Relaxed surfaces of MoMnO4 (C2/m)

Miller indices refer to the conventional cell with roughly a = 10.5 Å, b = 9.6 Å, c = 7.2 Å, beta = 106.3°. A slab's termination, or an adsorbate's site, needn't be the most stable one. Unless it was free, the lattice is the bulk crystal's, which may come from another functional.

A (110) slab with H2O added as an adsorbate (H2Mn16Mo16O65), relaxed in r2SCAN+U with the first 28 atoms held:
99
Lattice="8.9698 0 0 0.1161 11.1041 0 0 0 26.8993" pbc="T T F"
O 4.45 3.566 6.298
O 8.992 9.118 6.296
O 1.382 0.678 6.446
O 1.511 3.459 6.387
O 5.926 6.231 6.443
O 6.053 9.012 6.389
O 7.426 0.558 6.483
O 3.001 6.109 6.482
O 4.582 0.492 6.622
O 7.264 3.633 6.612
O 0.158 6.045 6.623
O 2.836 9.184 6.604
Mn 3.115 1.988 6.692
Mn 7.658 7.54 6.691
Mn 8.753 2.161 6.78
Mn 4.326 7.714 6.778
Mo 5.779 4.49 6.998
Mo 1.619 5.162 7.041
Mo 1.353 10.04 6.996
Mo 6.16 10.715 7.042
O 5.515 4.555 8.73
O 1.093 10.099 8.729
O 3.296 1.946 8.754
O 8.696 2.524 8.82
O 1.783 4.98 8.773
O 7.832 7.496 8.753
O 4.259 8.078 8.818
O 6.322 10.534 8.774
Mo 3.505 1.71 10.469
Mo 8.288 2.417 10.518
Mo 8.079 7.272 10.465
Mo 3.876 7.963 10.52
O 8.147 0.644 10.829
O 6.737 3.161 10.804
Mn 5.371 4.758 10.82
O 0.588 6.418 10.779
Mn 0.908 10.284 10.825
O 4.949 0.819 10.853
Mn 1.98 4.891 10.877
O 3.732 6.193 10.857
O 2.363 8.757 10.855
Mn 6.542 10.441 10.867
O 2.131 0.792 11.067
O 6.756 6.301 11.096
O 8.158 8.936 11.24
O 3.618 3.374 11.252
O 0.561 3.373 11.405
O 5.155 8.874 11.401
O 5.327 4.935 13.033
O 0.736 10.572 13.03
O 2.102 5.001 13.187
O 6.684 10.554 13.155
O 7.994 2.072 13.401
Mn 3.797 3.467 13.449
O 0.864 7.598 13.434
O 3.692 7.491 13.518
O 3.554 10.665 13.548
O 2.049 2.153 13.596
O 6.654 7.677 13.649
Mn 8.331 9.031 13.578
Mn 4.998 9.133 13.635
Mn 0.456 3.57 13.722
Mo 1.926 0.368 13.882
O 5.189 1.937 13.891
O 8.084 5.151 13.868
Mo 6.694 1.061 14.035
Mo 6.505 5.908 13.99
Mo 2.214 6.654 13.99
O 3.598 3.908 15.405
O 1.555 0.253 15.578
O 8.73 8.943 15.614
O 7.079 0.648 15.684
O 5.982 5.824 15.651
O 2.187 6.513 15.731
O 4.94 9.412 15.732
O 0.058 3.406 16.203
O 5.726 2.671 16.931
Mo 4.159 3.439 17.002
Mo 8.692 8.887 17.362
Mo 4.594 9.452 17.453
Mn 1.633 0.678 17.592
O 3.095 2.194 17.61
Mn 6.915 0.943 17.716
Mn 5.994 6.307 17.679
O 3.036 10.194 17.736
Mn 2.583 6.462 17.772
O 7.177 8.071 17.796
Mo 8.889 3.848 17.875
O 8.774 10.615 17.939
O 4.259 4.986 17.979
O 7.571 5.026 18.016
O 4.384 7.723 18.02
O 1.078 7.949 17.982
O 5.753 10.53 18.248
O 1.312 4.861 18.251
O 0.787 2.188 18.74
O 7.456 2.626 18.898
H 6.661 3.167 18.95
H 0.171 1.868 19.408

A (110) slab with NH3 added as an adsorbate (H3Mn16Mo16NO64), relaxed in r2SCAN+U with the first 28 atoms held:
100
Lattice="8.9698 0 0 0.1161 11.1041 0 0 0 26.8993" pbc="T T F"
O 4.45 3.566 6.298
O 8.992 9.118 6.296
O 1.382 0.678 6.446
O 1.511 3.459 6.387
O 5.926 6.231 6.443
O 6.053 9.012 6.389
O 7.426 0.558 6.483
O 3.001 6.109 6.482
O 4.582 0.492 6.622
O 7.264 3.633 6.612
O 0.158 6.045 6.623
O 2.836 9.184 6.604
Mn 3.115 1.988 6.692
Mn 7.658 7.54 6.691
Mn 8.753 2.161 6.78
Mn 4.326 7.714 6.778
Mo 5.779 4.49 6.998
Mo 1.619 5.162 7.041
Mo 1.353 10.04 6.996
Mo 6.16 10.715 7.042
O 5.515 4.555 8.73
O 1.093 10.099 8.729
O 3.296 1.946 8.754
O 8.696 2.524 8.82
O 1.783 4.98 8.773
O 7.832 7.496 8.753
O 4.259 8.078 8.818
O 6.322 10.534 8.774
Mo 3.517 1.71 10.471
Mo 8.306 2.413 10.519
Mo 8.062 7.268 10.47
Mo 3.887 7.964 10.52
O 8.168 0.634 10.813
O 4.973 0.835 10.845
O 6.772 3.186 10.818
Mn 5.358 4.741 10.826
Mn 2.017 4.896 10.84
O 3.743 6.18 10.8
O 0.55 6.386 10.81
O 2.358 8.743 10.822
Mn 0.925 10.281 10.828
Mn 6.564 10.456 10.849
O 2.151 0.78 11.079
O 6.701 6.337 11.094
O 3.64 3.361 11.269
O 5.179 8.916 11.349
O 8.179 8.923 11.257
O 0.619 3.365 11.359
O 2.183 5.01 13.147
O 5.214 4.996 13.075
O 0.763 10.567 13.077
O 3.647 7.612 13.227
O 6.724 10.564 13.179
O 8.04 2.074 13.287
O 8.038 5.199 13.498
O 3.596 10.731 13.48
O 2.072 2.17 13.586
Mn 3.81 3.462 13.572
Mn 0.471 3.631 13.564
O 0.838 7.551 13.58
O 6.617 7.721 13.638
Mn 8.339 9.033 13.603
Mn 5.013 9.186 13.556
Mo 1.968 0.391 13.882
O 5.269 1.971 13.883
Mo 6.515 5.934 13.903
Mo 2.309 6.679 13.898
Mo 6.77 1.091 14.015
O 1.689 0.258 15.603
O 3.733 3.543 15.643
O 0.209 3.883 15.642
O 6.225 5.763 15.622
O 2.594 6.494 15.61
O 4.801 9.409 15.641
O 7.206 0.774 15.675
O 8.621 8.908 15.675
Mo 4.186 3.253 17.311
O 5.718 2.415 17.414
Mo 0.113 3.894 17.389
Mo 8.822 8.737 17.404
Mo 4.614 9.416 17.384
Mn 1.59 0.641 17.631
Mn 6.144 6.177 17.655
Mn 2.805 6.382 17.658
Mn 7.193 0.844 17.773
O 1.317 7.846 17.802
O 0.055 2.154 17.916
O 4.525 7.667 17.916
O 3.147 10.25 17.878
O 2.976 2.188 18.042
O 7.645 4.734 17.97
O 1.528 4.757 18
O 7.454 7.787 17.999
O 4.407 4.911 18.06
O 5.963 10.312 18.066
O 8.956 10.43 18.066
N 6.923 1.311 19.95
H 6.934 2.313 20.098
H 6.022 0.958 20.251
H 7.632 0.899 20.544
